Relaxed structures from a DFT study of the 30° Shockley partial in GaSb (F-43m)

They can include metastable forms and reference structures, such as a clean host or a free molecule. Learned potentials proposed many of the starting structures, and made any amorphous part.

A clean dipole's atoms and cell (144 Ga and 144 Sb atoms), relaxed in r2SCAN:
288
Lattice="23.1983 -21.2788 1.0439 21.9976 21.2788 -0.9209 0 0 8.6746" pbc="T T T"
Sb 13.518 10.181 -0.389
Ga 31.076 11.064 -0.313
Sb 18.607 6.637 -0.198
Sb 26.131 6.622 -0.165
Ga 21.118 7.511 -0.163
Ga 28.626 7.502 -0.222
Sb 21.088 10.166 -0.177
Sb 28.593 10.154 -0.227
Ga 23.595 11.046 -0.171
Ga 16.044 11.054 -0.249
Sb 16.071 13.718 -0.22
Ga 26.094 14.587 -0.164
Ga 18.674 3.984 -0.126
Ga 26.203 3.97 -0.106
Sb 23.594 13.702 -0.133
Ga 18.595 14.595 -0.144
Sb 26.121 17.243 -0.084
Sb 18.659 17.253 -0.056
Ga 21.182 18.153 -0.027
Sb 14.02 -0.482 0.15
Ga 16.463 0.45 0.058
Ga 23.829 0.431 0.051
Ga 14.038 -3.145 0.305
Ga 29.066 -3.097 0.263
Sb 31.693 -7.503 0.433
Sb 34.228 -3.877 0.433
Ga 11.611 -6.829 0.501
Ga 34.211 -6.563 0.534
Sb 11.629 -4.215 0.509
Sb 9.08 -7.583 0.641
Ga 6.609 -3.132 0.773
Ga 36.775 -3.037 0.928
Sb 6.651 -0.453 0.934
Ga 4.215 0.48 1.047
Sb 44.598 -0.459 1.181
Ga 42.122 0.446 1.246
Sb 4.568 3.121 1.305
Sb 36.936 -0.392 1.406
Ga 7.123 3.989 1.375
Sb 7.181 6.65 1.478
Ga 37.318 4.055 1.621
Sb 37.356 6.693 1.658
Ga 9.717 7.501 1.691
Sb 12.361 3.045 1.831
Sb 34.833 3.219 1.825
Ga 32.362 7.563 1.798
Sb 32.343 10.202 1.826
Ga 12.257 11.098 1.752
Ga 14.868 3.976 1.948
Sb 14.813 6.636 1.862
Sb 29.888 6.633 1.936
Sb 17.313 10.176 1.934
Sb 10.369 -0.675 2.004
Ga 29.949 3.978 2.004
Sb 22.375 6.624 2.015
Ga 17.331 7.517 1.956
Ga 24.877 7.503 2.005
Sb 24.844 10.157 1.994
Ga 27.342 11.036 1.951
Ga 19.829 11.053 1.989
Sb 19.842 13.711 2.028
Sb 27.333 13.687 1.985
Ga 22.352 14.595 2.047
Sb 32.52 -0.437 2.131
Sb 19.944 3.091 2.066
Sb 27.464 3.087 2.065
Ga 22.445 3.971 2.077
Sb 22.403 17.252 2.135
Ga 24.909 18.151 2.113
Sb 25.132 -0.455 2.21
Ga 20.098 0.442 2.242
Ga 27.624 0.433 2.167
Ga 22.767 -17.266 2.348
Sb 17.611 -0.45 2.288
Ga 12.737 0.437 2.262
Sb 20.264 -18.167 2.382
Sb 22.834 -14.611 2.429
Ga 25.344 -13.725 2.441
Ga 22.831 -6.641 2.439
Sb 22.771 -3.988 2.37
Ga 17.755 -3.103 2.395
Ga 25.273 -3.107 2.374
Ga 17.849 -13.709 2.494
Sb 17.854 -11.059 2.52
Sb 25.369 -11.067 2.472
Ga 20.352 -10.177 2.473
Ga 27.884 -10.187 2.519
Sb 20.33 -7.524 2.456
Sb 27.878 -7.528 2.492
Ga 15.315 -6.662 2.536
Sb 15.274 -4.008 2.482
Sb 30.353 -3.98 2.476
Ga 32.863 -3.054 2.529
Ga 30.393 -6.639 2.574
Ga 10.338 -3.264 2.615
Sb 32.942 -11.098 2.685
Ga 12.851 -10.222 2.661
Sb 12.836 -7.58 2.694
Sb 35.478 -7.501 2.739
Ga 34.811 0.706 2.659
Ga 7.827 -6.715 2.827
Sb 7.843 -4.072 2.887
Ga 38.011 -6.654 2.982
Ga 8.112 0.452 2.994
Sb 38.066 -3.993 3.07
Ga 40.615 -3.127 3.167
Sb 3.051 -0.46 3.22
Ga 0.578 0.455 3.286
Sb 40.89 -0.472 3.399
Ga 38.424 0.393 3.503
Sb 8.434 3.068 3.53
Sb 38.54 3.085 3.733
Ga 36.113 7.558 3.846
Ga 11 3.884 3.923
Sb 10.996 6.575 3.893
Sb 13.518 10.18 3.95
Ga 33.627 4.17 3.985
Sb 33.591 6.777 3.979
Ga 13.516 7.501 4.004
Ga 31.095 11.053 4.021
Sb 18.6 6.63 4.141
Ga 28.636 7.516 4.111
Sb 28.599 10.166 4.109
Ga 16.041 11.061 4.09
Sb 16.061 13.727 4.123
Sb 16.152 3.09 4.161
Sb 31.21 3.09 4.157
Ga 18.667 3.974 4.215
Ga 26.206 3.969 4.229
Sb 26.142 6.624 4.17
Ga 21.112 7.508 4.175
Sb 21.088 10.165 4.159
Ga 23.596 11.048 4.166
Sb 23.605 13.706 4.202
Ga 18.585 14.596 4.2
Ga 26.109 14.593 4.172
Sb 26.158 17.253 4.249
Ga 31.277 0.409 4.31
Sb 23.714 3.086 4.256
Sb 18.64 17.254 4.296
Ga 21.16 18.151 4.318
Sb 21.395 -0.451 4.396
Sb 28.807 -0.456 4.391
Ga 16.294 0.445 4.427
Ga 23.881 0.435 4.372
Sb 23.999 -18.161 4.511
Ga 26.521 -17.261 4.526
Ga 21.51 -3.103 4.529
Sb 13.793 -0.477 4.544
Ga 19.022 -17.272 4.57
Sb 19.084 -14.615 4.643
Sb 26.596 -14.605 4.614
Ga 21.584 -13.725 4.607
Sb 21.6 -11.067 4.639
Ga 24.106 -10.184 4.637
Sb 24.089 -7.528 4.618
Ga 26.599 -6.651 4.646
Ga 19.077 -6.645 4.626
Sb 19.019 -3.992 4.561
Sb 26.544 -3.996 4.566
Ga 14.011 -3.126 4.645
Ga 29.05 -3.101 4.608
Ga 29.12 -13.725 4.68
Sb 29.157 -11.061 4.702
Ga 16.606 -10.182 4.7
Sb 16.584 -7.533 4.69
Sb 14.121 -11.087 4.795
Ga 31.683 -10.179 4.825
Sb 31.698 -7.502 4.769
Ga 11.548 -6.653 4.848
Sb 34.247 -3.88 4.767
Ga 34.22 -6.565 4.868
Sb 11.524 -3.983 4.862
Sb 9.074 -7.577 4.978
Ga 6.67 -3.144 5.104
Ga 36.817 -3.08 5.244
Sb 6.917 -0.478 5.211
Ga 34.9 0.7 5.172
Ga 4.417 0.452 5.337
Sb 44.511 -0.459 5.554
Ga 42.033 0.448 5.634
Sb 4.596 3.11 5.632
Sb 37.183 -0.462 5.688
Ga 7.138 3.981 5.693
Sb 7.192 6.645 5.803
Ga 37.345 4.06 5.917
Sb 37.365 6.696 5.991
Ga 9.724 7.5 6.022
Sb 34.876 3.198 6.074
Ga 12.257 11.1 6.09
Sb 12.322 3.026 6.188
Sb 14.8 6.619 6.205
Ga 32.355 7.573 6.182
Sb 32.341 10.21 6.186
Ga 14.848 3.953 6.293
Ga 29.939 3.983 6.303
Sb 22.378 6.624 6.349
Sb 29.881 6.638 6.275
Ga 17.322 7.507 6.293
Ga 24.88 7.502 6.337
Sb 17.309 10.168 6.268
Sb 24.843 10.155 6.33
Ga 19.827 11.046 6.325
Ga 27.341 11.031 6.29
Sb 27.327 13.681 6.329
Sb 32.748 -0.379 6.411
Sb 19.949 3.092 6.402
Sb 27.457 3.087 6.405
Ga 22.45 3.971 6.413
Sb 19.846 13.704 6.36
Ga 22.357 14.594 6.379
Ga 24.919 18.156 6.436
Ga 20.125 0.442 6.537
Ga 27.575 0.433 6.55
Sb 22.412 17.251 6.461
Sb 17.645 -0.455 6.558
Sb 25.097 -0.459 6.577
Sb 20.248 -18.165 6.725
Ga 22.756 -17.265 6.691
Sb 22.767 -3.99 6.713
Ga 17.758 -3.107 6.719
Ga 25.268 -3.109 6.715
Sb 22.828 -14.609 6.769
Ga 17.856 -13.705 6.826
Ga 25.338 -13.717 6.781
Sb 25.37 -11.06 6.81
Ga 20.353 -10.176 6.813
Sb 20.327 -7.523 6.8
Sb 27.888 -7.517 6.829
Ga 22.828 -6.643 6.781
Sb 15.277 -4.012 6.802
Sb 30.377 -3.958 6.807
Ga 12.569 0.421 6.763
Sb 17.856 -11.057 6.861
Ga 27.887 -10.178 6.859
Ga 15.322 -6.666 6.861
Ga 30.407 -6.623 6.908
Ga 32.892 -3.015 6.85
Sb 32.944 -11.099 7.02
Ga 12.851 -10.225 6.962
Sb 12.84 -7.585 6.959
Sb 35.473 -7.5 7.081
Ga 10.308 -3.26 7.14
Ga 7.821 -6.726 7.171
Ga 38.003 -6.649 7.333
Sb 7.819 -4.087 7.261
Sb 38.046 -3.986 7.438
Ga 40.589 -3.115 7.518
Sb 3.108 -0.452 7.48
Ga 7.939 0.478 7.5
Ga 0.632 0.456 7.563
Sb 10.291 -0.668 7.752
Sb 40.767 -0.452 7.796
Ga 38.281 0.483 7.942
Sb 8.394 3.09 7.886
Sb 38.512 3.142 8.085
Sb 10.986 6.582 8.235
Ga 36.11 7.564 8.181
Ga 10.978 3.896 8.272
Ga 33.642 4.007 8.296
Sb 33.627 6.664 8.304
Ga 13.51 7.503 8.343
Sb 16.171 3.087 8.496
Sb 31.176 3.119 8.483
Ga 31.406 0.476 8.554
Sb 23.71 3.083 8.596
Sb 21.34 -0.451 8.747
Sb 28.913 -0.447 8.688
Sb 24.011 -18.161 8.839
Ga 19.019 -17.268 8.916
Ga 26.532 -17.264 8.851
Sb 26.601 -14.607 8.941
Ga 21.581 -13.723 8.947
Sb 19.004 -3.989 8.901
Sb 26.555 -3.987 8.901
Ga 21.497 -3.103 8.867
Sb 19.08 -14.61 8.984
Ga 29.127 -13.735 9.01
Sb 21.604 -11.066 8.977
Sb 29.158 -11.068 9.037
Ga 16.594 -10.186 9.039
Ga 24.109 -10.181 8.976
Sb 16.568 -7.534 9.031
Sb 24.097 -7.525 8.955
Ga 19.062 -6.643 8.966
Ga 26.608 -6.643 8.981
Sb 14.097 -11.066 9.133
Ga 31.682 -10.181 9.161

A clean dipole's atoms and cell (144 Ga and 144 Sb atoms), relaxed in r2SCAN:
288
Lattice="23.3008 -21.2697 1.1692 21.9036 21.2697 -1.1505 0 0 8.6746" pbc="T T T"
Sb 16.975 6.599 -0.353
Sb 26.989 10.177 -0.351
Ga 14.425 11.031 -0.414
Ga 29.472 11.097 -0.426
Sb 14.451 13.698 -0.388
Sb 29.469 13.735 -0.387
Sb 24.527 6.634 -0.289
Ga 19.487 7.49 -0.303
Ga 27.021 7.521 -0.34
Sb 19.469 10.149 -0.326
Ga 21.977 11.041 -0.312
Sb 21.99 13.701 -0.281
Ga 16.973 14.574 -0.307
Ga 24.493 14.6 -0.301
Sb 24.537 17.257 -0.226
Ga 19.551 18.131 -0.194
Ga 14.816 0.397 0.061
Ga 19.981 -3.117 0.197
Ga 27.534 -3.08 0.213
Sb 17.499 -4.014 0.273
Sb 32.703 -3.869 0.373
Sb 15.083 -7.592 0.47
Ga 32.696 -6.555 0.482
Ga 12.553 -3.194 0.521
Ga 10.07 -6.686 0.68
Sb 10.066 -4.05 0.762
Sb 40.331 -4.037 0.943
Ga 5.134 -3.104 0.878
Ga 35.25 -3.043 0.874
Sb 5.23 -0.435 1.018
Sb 43.022 -0.47 1.128
Ga 10.301 0.411 1.094
Ga 2.758 0.464 1.09
Ga 40.55 0.431 1.186
Sb 35.394 -0.397 1.342
Ga 5.5 4.021 1.273
Sb 10.598 3.062 1.389
Sb 40.679 3.096 1.358
Ga 8.094 7.545 1.434
Ga 35.738 4.051 1.528
Sb 35.762 6.689 1.562
Sb 33.253 3.219 1.728
Ga 13.171 3.87 1.722
Sb 13.157 6.561 1.68
Ga 30.761 7.578 1.69
Sb 30.734 10.217 1.714
Sb 28.286 6.647 1.821
Ga 15.681 7.461 1.795
Sb 15.683 10.134 1.771
Ga 18.199 11.024 1.836
Ga 25.738 11.06 1.824
Ga 28.237 14.621 1.802
Sb 18.334 3.065 1.928
Ga 28.359 3.99 1.901
Sb 20.763 6.619 1.877
Ga 23.265 7.509 1.877
Sb 23.238 10.166 1.856
Sb 18.222 13.688 1.867
Sb 25.741 13.717 1.856
Ga 20.734 14.581 1.892
Sb 30.972 -0.428 2.049
Sb 25.874 3.099 1.96
Ga 20.832 3.962 1.955
Sb 20.788 17.241 1.97
Ga 23.297 18.149 1.957
Ga 26.068 0.447 2.093
Sb 23.583 -0.449 2.152
Ga 18.56 0.418 2.168
Ga 23.746 -3.1 2.347
Sb 16.095 -0.483 2.251
Sb 26.27 -18.142 2.421
Sb 21.253 -3.993 2.375
Sb 28.823 -3.958 2.423
Ga 16.233 -3.137 2.437
Ga 21.272 -17.267 2.454
Sb 21.337 -14.611 2.517
Sb 28.864 -14.589 2.517
Ga 23.842 -13.715 2.495
Sb 23.865 -11.057 2.509
Ga 18.852 -10.19 2.55
Ga 26.373 -10.165 2.52
Sb 18.826 -7.538 2.521
Sb 26.362 -7.507 2.481
Ga 21.321 -6.647 2.467
Ga 28.873 -6.616 2.529
Ga 31.334 -3.043 2.467
Ga 16.359 -13.732 2.61
Sb 16.361 -11.09 2.633
Sb 31.421 -11.052 2.608
Ga 33.263 0.71 2.578
Ga 33.943 -10.178 2.741
Sb 33.962 -7.496 2.687
Ga 13.833 -6.725 2.65
Sb 13.789 -4.098 2.661
Ga 11.339 -10.201 2.777
Sb 11.324 -7.562 2.821
Ga 36.495 -6.661 2.937
Sb 6.366 -3.997 3.026
Sb 36.54 -3.999 3.02
Ga 8.866 -3.108 2.966
Ga 39.087 -3.141 3.118
Sb 1.512 -0.448 3.248
Sb 8.946 -0.447 3.205
Ga 6.486 0.464 3.194
Sb 39.335 -0.485 3.345
Ga 44.233 0.444 3.326
Ga 36.868 0.384 3.446
Sb 6.753 3.12 3.44
Ga 9.317 3.965 3.543
Ga 39.441 3.984 3.545
Sb 36.96 3.075 3.64
Sb 9.351 6.636 3.616
Ga 34.513 7.575 3.747
Ga 11.888 7.484 3.814
Sb 11.902 10.167 3.77
Ga 32.045 4.179 3.884
Sb 31.992 6.787 3.871
Ga 14.423 11.039 3.925
Ga 29.484 11.069 3.91
Sb 29.473 13.716 3.949
Sb 14.52 3.02 3.96
Sb 16.975 6.598 3.984
Sb 24.533 6.63 4.046
Ga 19.485 7.489 4.034
Ga 27.028 7.525 3.994
Sb 19.469 10.149 4.01
Sb 26.99 10.178 3.985
Ga 21.976 11.042 4.025
Sb 14.444 13.708 3.953
Ga 16.968 14.577 4.037
Ga 24.493 14.599 4.036
Sb 22.114 3.085 4.142
Sb 29.627 3.103 4.055
Ga 17.028 3.937 4.063
Ga 24.605 3.974 4.121
Sb 21.99 13.7 4.054
Sb 24.54 17.256 4.109
Ga 19.542 18.134 4.149
Ga 29.727 0.422 4.225
Sb 12.435 -0.65 4.342
Sb 19.838 -0.463 4.349
Sb 27.259 -0.441 4.315
Ga 22.316 0.435 4.308
Ga 14.812 0.397 4.402
Sb 25.02 -3.983 4.538
Ga 19.985 -3.114 4.533
Sb 22.509 -18.158 4.614
Ga 25.022 -17.25 4.595
Sb 22.582 -7.527 4.642
Ga 25.085 -6.637 4.637
Sb 17.503 -4.01 4.609
Ga 27.521 -3.083 4.556
Sb 25.095 -14.592 4.661
Ga 20.089 -13.732 4.696
Ga 27.612 -13.698 4.683
Sb 20.102 -11.075 4.712
Sb 27.644 -11.034 4.697
Ga 22.603 -10.183 4.678
Sb 30.177 -7.471 4.718
Ga 17.565 -6.662 4.692
Sb 32.719 -3.872 4.708
Sb 17.595 -14.632 4.759
Ga 15.108 -10.219 4.814
Ga 30.166 -10.144 4.76
Sb 15.086 -7.584 4.807
Ga 32.703 -6.559 4.817
Sb 12.599 -11.058 4.929
Ga 12.551 -3.199 4.86
Ga 10.069 -6.691 5.017
Sb 10.065 -4.054 5.1
Ga 33.344 0.705 5.092
Ga 5.135 -3.1 5.214
Ga 35.287 -3.085 5.19
Sb 40.322 -4.032 5.294
Sb 5.237 -0.432 5.351
Ga 10.293 0.412 5.433
Ga 2.768 0.466 5.42
Sb 42.986 -0.466 5.49
Sb 35.622 -0.464 5.628
Ga 40.498 0.428 5.567
Ga 5.502 4.02 5.61
Sb 10.597 3.062 5.726
Sb 40.67 3.095 5.701
Ga 35.764 4.057 5.818
Ga 8.095 7.544 5.771
Sb 35.771 6.693 5.885
Sb 33.291 3.207 5.977
Sb 13.157 6.561 6.018
Ga 13.17 3.87 6.059
Ga 15.68 7.46 6.132
Ga 30.755 7.586 6.076
Sb 15.683 10.132 6.106
Sb 30.733 10.223 6.077
Ga 28.237 14.621 6.132
Ga 28.352 3.995 6.201
Sb 20.764 6.619 6.213
Sb 28.28 6.652 6.161
Ga 23.266 7.508 6.21
Sb 23.238 10.166 6.192
Ga 18.2 11.019 6.173
Ga 25.738 11.06 6.162
Sb 18.226 13.682 6.202
Sb 25.741 13.717 6.194
Ga 20.737 14.578 6.228
Sb 31.195 -0.369 6.33
Sb 18.335 3.065 6.266
Sb 25.869 3.099 6.3
Ga 20.834 3.962 6.293
Sb 20.794 17.237 6.303
Ga 23.302 18.147 6.291
Sb 23.552 -0.453 6.509
Ga 18.569 0.418 6.499
Ga 26.022 0.446 6.471
Sb 16.102 -0.483 6.586
Sb 21.249 -3.995 6.714
Ga 23.741 -3.102 6.686
Sb 26.272 -18.141 6.756
Ga 21.268 -17.268 6.795
Ga 23.841 -13.713 6.833
Sb 23.867 -11.054 6.847
Sb 26.372 -7.497 6.817
Ga 21.319 -6.649 6.805
Sb 28.847 -3.934 6.755
Ga 16.235 -3.136 6.774
Ga 31.364 -3.004 6.79
Sb 21.335 -14.612 6.857
Sb 28.865 -14.59 6.854
Ga 16.365 -13.728 6.94
Sb 31.42 -11.054 6.946
Ga 18.852 -10.189 6.887
Ga 26.377 -10.158 6.857
Sb 18.824 -7.538 6.859
Ga 28.887 -6.599 6.862
Sb 16.363 -11.087 6.968
Sb 33.957 -7.497 7.029
Ga 13.834 -6.725 6.989
Sb 13.791 -4.099 7
Ga 11.339 -10.199 7.121
Ga 33.942 -10.178 7.079
Sb 11.325 -7.561 7.161
Ga 36.487 -6.657 7.287
Ga 8.864 -3.108 7.303
Sb 6.364 -3.998 7.361
Sb 36.521 -3.993 7.385
Ga 39.063 -3.127 7.466
Sb 8.941 -0.447 7.546
Ga 6.48 0.463 7.535
Sb 1.531 -0.451 7.577
Ga 44.262 0.446 7.649
Sb 39.218 -0.462 7.727
Sb 6.751 3.119 7.779
Ga 36.728 0.477 7.872
Ga 9.316 3.964 7.881
Ga 39.438 3.99 7.888
Sb 36.93 3.139 7.989
Sb 9.351 6.635 7.954
Ga 34.518 7.55 8.081
Sb 11.902 10.165 8.107
Ga 32.058 4.014 8.201
Sb 32.027 6.67 8.199
Ga 11.887 7.483 8.151
Sb 14.521 3.021 8.297
Sb 29.591 3.129 8.382
Ga 17.028 3.938 8.401
Ga 29.851 0.486 8.472
Sb 22.114 3.085 8.481
Ga 24.606 3.98 8.459
Sb 27.359 -0.432 8.614
Sb 12.438 -0.648 8.662
Sb 19.822 -0.466 8.694
Ga 22.293 0.435 8.658
Sb 22.516 -18.157 8.949
Ga 25.026 -17.249 8.931
Sb 25.028 -3.974 8.873
Sb 25.097 -14.591 8.997
Ga 20.086 -13.73 9.034
Ga 27.613 -13.698 9.019
Sb 20.104 -11.073 9.05
Sb 27.644 -11.034 9.034
Ga 22.605 -10.18 9.015
Sb 22.587 -7.523 8.978
Ga 17.561 -6.666 9.03
Ga 25.091 -6.632 8.972
Sb 17.589 -14.626 9.098
Ga 30.165 -10.143 9.097
Sb 30.172 -7.47 9.056
Ga 15.104 -10.23 9.151
Sb 12.596 -11.077 9.265

A clean dipole's atoms and cell (142 Ga and 142 Sb atoms), relaxed in r2SCAN:
284
Lattice="22.9742 -21.1407 1.1247 21.9293 21.1407 -1.2813 0 0 8.6746" pbc="T T T"
Ga 29.402 10.954 -0.553
Sb 26.902 10.097 -0.465
Ga 14.381 11.012 -0.52
Sb 29.389 13.598 -0.516
Sb 14.408 13.683 -0.52
Sb 24.448 6.578 -0.381
Ga 19.426 7.455 -0.396
Ga 26.942 7.458 -0.436
Sb 19.402 10.102 -0.435
Ga 21.911 10.974 -0.423
Sb 21.922 13.621 -0.411
Ga 16.93 14.528 -0.436
Ga 24.426 14.493 -0.43
Sb 24.474 17.137 -0.372
Ga 24.528 3.935 -0.287
Ga 19.514 18.05 -0.344
Ga 22.201 0.436 -0.094
Ga 29.795 0.417 -0.056
Sb 27.264 -0.448 -0.048
Ga 19.764 -3.087 0.136
Ga 27.354 -3.088 0.147
Sb 17.254 -3.93 0.232
Ga 17.319 -6.572 0.323
Sb 32.435 -3.844 0.293
Ga 32.399 -6.518 0.379
Sb 14.787 -7.286 0.525
Sb 12.413 -10.982 0.585
Ga 34.942 -2.88 0.638
Ga 9.943 -6.647 0.676
Sb 39.969 -3.962 0.744
Ga 12.158 -2.465 0.701
Sb 9.951 -4.023 0.751
Ga 5.049 -3.146 0.871
Sb 42.656 -0.429 0.907
Ga 10.687 -0.249 0.885
Sb 5.33 -0.501 0.978
Sb 34.917 -0.189 0.956
Ga 2.837 0.418 1.038
Ga 40.151 0.475 0.952
Sb 40.407 3.13 1.156
Ga 5.569 3.915 1.223
Sb 10.692 2.607 1.299
Ga 35.494 3.999 1.325
Sb 35.565 6.644 1.398
Ga 8.162 7.34 1.38
Sb 33.124 2.812 1.549
Ga 13.03 3.857 1.616
Sb 13.109 6.528 1.595
Ga 30.68 7.419 1.589
Sb 30.643 10.076 1.601
Sb 28.182 6.581 1.729
Ga 15.616 7.44 1.701
Sb 15.631 10.105 1.663
Sb 23.158 10.094 1.746
Ga 18.145 10.979 1.726
Ga 25.656 10.965 1.711
Sb 18.172 13.632 1.735
Sb 25.651 13.602 1.729
Ga 28.147 14.457 1.669
Sb 18.261 3.081 1.841
Ga 28.266 3.941 1.821
Sb 20.69 6.588 1.785
Ga 23.196 7.453 1.783
Ga 20.683 14.507 1.761
Sb 20.747 17.157 1.817
Ga 23.258 18.03 1.809
Sb 25.779 3.058 1.893
Ga 20.773 3.95 1.877
Ga 18.457 0.459 2.046
Sb 15.939 -0.496 2.056
Sb 23.467 -0.446 2.098
Sb 31.194 -0.246 2.141
Ga 25.983 0.422 2.096
Sb 26 -18.068 2.334
Sb 21.04 -3.946 2.313
Sb 28.658 -3.921 2.342
Ga 23.554 -3.087 2.278
Ga 20.991 -17.146 2.382
Sb 28.587 -14.574 2.426
Ga 23.579 -13.638 2.421
Sb 23.611 -10.985 2.44
Ga 26.126 -10.121 2.437
Sb 26.134 -7.464 2.4
Ga 21.089 -6.592 2.406
Ga 28.657 -6.589 2.437
Ga 15.925 -3.146 2.405
Ga 31.166 -2.911 2.413
Sb 21.067 -14.498 2.456
Sb 31.143 -11.106 2.509
Ga 18.604 -10.08 2.508
Sb 18.582 -7.436 2.485
Ga 16.096 -13.547 2.574
Sb 16.089 -10.881 2.627
Ga 33.616 -10.126 2.625
Sb 33.639 -7.451 2.576
Ga 13.536 -6.334 2.724
Ga 11.181 -10.131 2.772
Sb 11.164 -7.494 2.826
Ga 36.134 -6.533 2.763
Sb 36.179 -3.858 2.812
Sb 13.361 -3.614 2.803
Ga 8.711 -3.199 2.941
Ga 38.726 -3.062 2.916
Sb 6.234 -4.053 3.022
Sb 9.114 -0.593 3.049
Sb 38.861 -0.407 3.102
Ga 43.949 0.447 3.088
Sb 1.542 -0.455 3.197
Ga 6.629 0.368 3.155
Ga 36.339 0.475 3.154
Ga 39.189 4.042 3.346
Sb 6.825 3.01 3.387
Sb 36.718 3.114 3.462
Ga 9.443 3.646 3.472
Sb 9.403 6.374 3.557
Ga 34.355 7.519 3.589
Ga 31.997 3.858 3.746
Sb 31.919 6.53 3.739
Ga 11.844 7.423 3.734
Sb 11.884 10.096 3.692
Sb 14.415 3.112 3.848
Ga 14.381 11.012 3.817
Ga 29.402 10.954 3.785
Sb 29.389 13.598 3.822
Sb 14.408 13.683 3.818
Sb 16.906 6.589 3.892
Ga 19.426 7.455 3.941
Ga 26.942 7.458 3.901
Sb 19.402 10.102 3.902
Sb 26.902 10.097 3.873
Ga 21.911 10.974 3.914
Sb 21.922 13.621 3.926
Ga 16.93 14.528 3.901
Ga 24.426 14.493 3.907
Sb 29.491 3.054 3.993
Ga 16.981 3.941 3.979
Ga 24.528 3.935 4.05
Sb 24.448 6.578 3.956
Sb 24.474 17.137 3.965
Ga 19.514 18.05 3.994
Sb 22.029 3.069 4.065
Sb 19.695 -0.449 4.241
Ga 22.201 0.436 4.244
Ga 14.955 0.599 4.2
Sb 27.265 -0.447 4.289
Ga 29.795 0.417 4.284
Sb 22.227 -18.04 4.536
Ga 24.752 -17.176 4.513
Sb 24.83 -3.953 4.463
Ga 19.764 -3.087 4.474
Ga 27.354 -3.088 4.484
Sb 24.822 -14.526 4.583
Ga 27.343 -13.671 4.595
Ga 19.834 -13.607 4.638
Sb 27.374 -11.013 4.611
Ga 22.359 -10.108 4.611
Sb 22.352 -7.459 4.577
Sb 29.912 -7.492 4.625
Ga 24.865 -6.601 4.558
Sb 17.254 -3.93 4.569
Sb 32.434 -3.844 4.631
Sb 17.327 -14.446 4.721
Sb 19.851 -10.96 4.666
Ga 29.9 -10.172 4.664
Ga 17.319 -6.572 4.66
Ga 32.399 -6.518 4.716
Ga 14.848 -9.967 4.818
Sb 12.413 -10.982 4.922
Sb 14.787 -7.286 4.862
Ga 9.943 -6.647 5.014
Ga 34.941 -2.88 4.976
Ga 12.157 -2.466 5.038
Sb 9.95 -4.023 5.089
Sb 39.969 -3.962 5.082
Ga 5.049 -3.146 5.209
Sb 42.656 -0.429 5.244
Ga 10.688 -0.249 5.222
Sb 5.33 -0.501 5.316
Sb 34.918 -0.189 5.295
Ga 40.151 0.476 5.289
Ga 2.837 0.418 5.375
Sb 40.407 3.13 5.493
Sb 10.692 2.607 5.636
Ga 5.569 3.915 5.561
Ga 35.494 4.001 5.662
Sb 35.565 6.645 5.736
Ga 8.162 7.341 5.717
Sb 33.127 2.812 5.886
Sb 13.109 6.528 5.932
Ga 30.68 7.419 5.926
Sb 30.643 10.076 5.938
Ga 13.03 3.857 5.954
Ga 15.616 7.44 6.038
Sb 15.631 10.105 6.001
Ga 25.656 10.965 6.048
Ga 28.147 14.457 6.006
Sb 20.69 6.588 6.123
Sb 28.181 6.582 6.066
Ga 23.197 7.453 6.12
Sb 23.158 10.094 6.083
Ga 18.145 10.979 6.063
Sb 18.172 13.632 6.072
Sb 25.651 13.602 6.066
Ga 20.683 14.507 6.099
Ga 23.258 18.03 6.147
Sb 18.261 3.081 6.179
Sb 25.778 3.058 6.231
Ga 28.265 3.941 6.158
Ga 20.773 3.95 6.214
Sb 20.747 17.157 6.154
Sb 15.939 -0.496 6.394
Sb 23.467 -0.446 6.435
Ga 25.983 0.422 6.433
Ga 18.457 0.459 6.383
Sb 31.197 -0.248 6.478
Ga 23.555 -3.087 6.615
Sb 26 -18.068 6.672
Ga 20.99 -17.147 6.72
Sb 26.134 -7.465 6.737
Ga 21.089 -6.592 6.744
Sb 21.04 -3.946 6.65
Sb 28.657 -3.923 6.68
Ga 15.925 -3.146 6.742
Sb 28.587 -14.574 6.764
Sb 21.067 -14.499 6.793
Ga 23.579 -13.638 6.758
Sb 31.143 -11.106 6.847
Sb 23.61 -10.986 6.777
Ga 18.605 -10.08 6.845
Ga 26.125 -10.121 6.774
Sb 18.582 -7.436 6.822
Ga 28.656 -6.589 6.774
Ga 31.164 -2.912 6.75
Ga 16.097 -13.546 6.911
Sb 33.639 -7.45 6.914
Sb 16.09 -10.881 6.964
Ga 33.616 -10.125 6.962
Ga 11.181 -10.131 7.11
Ga 36.134 -6.532 7.1
Ga 13.536 -6.335 7.062
Sb 36.18 -3.858 7.149
Sb 13.362 -3.614 7.14
Sb 11.164 -7.494 7.163
Ga 8.711 -3.199 7.278
Ga 38.726 -3.062 7.253
Sb 6.234 -4.053 7.359
Sb 9.114 -0.593 7.386
Sb 38.861 -0.408 7.439
Ga 43.949 0.447 7.425
Sb 1.543 -0.455 7.535
Ga 6.629 0.368 7.493
Ga 36.34 0.475 7.493
Sb 6.825 3.01 7.724
Ga 39.189 4.042 7.684
Sb 36.718 3.114 7.799
Ga 9.443 3.646 7.81
Sb 9.403 6.374 7.894
Ga 34.355 7.519 7.927
Sb 11.884 10.096 8.029
Ga 31.998 3.857 8.082
Sb 31.919 6.529 8.076
Ga 11.844 7.423 8.071
Sb 14.415 3.112 8.185
Sb 16.906 6.589 8.229
Sb 29.491 3.054 8.329
Ga 16.981 3.941 8.316
Sb 22.029 3.069 8.402
Ga 14.954 0.598 8.537
Sb 19.695 -0.449 8.579
Sb 24.83 -3.953 8.801
Sb 22.227 -18.04 8.873
Ga 24.752 -17.176 8.85
Sb 24.822 -14.526 8.92
Ga 27.343 -13.671 8.932
Sb 27.374 -11.013 8.948
Ga 22.359 -10.108 8.948
Sb 22.352 -7.459 8.915
Ga 24.865 -6.601 8.895
Ga 19.834 -13.607 8.975
Sb 19.851 -10.96 9.003
Ga 29.9 -10.172 9.002
Sb 29.912 -7.492 8.962
Sb 17.327 -14.446 9.058
Ga 14.848 -9.967 9.155

The stacking fault alone (6 Ga and 6 Sb atoms), relaxed in r2SCAN:
12
Lattice="3.7562 0 2.1686 -1.2521 21.287 -2.1686 0 0 4.3373" pbc="T T T"
Ga 1.878 7.545 1.084
Sb 1.878 10.2 1.084
Ga -0.626 14.627 1.084
Sb -0.626 17.281 1.084
Ga 1.878 18.171 1.084
Sb 1.878 20.841 1.084
Ga 0.626 0.448 3.253
Sb 0.626 3.117 3.253
Ga 3.13 4.006 3.253
Sb 3.13 6.659 3.253
Ga 0.626 11.086 3.253
Sb 0.626 13.741 3.253
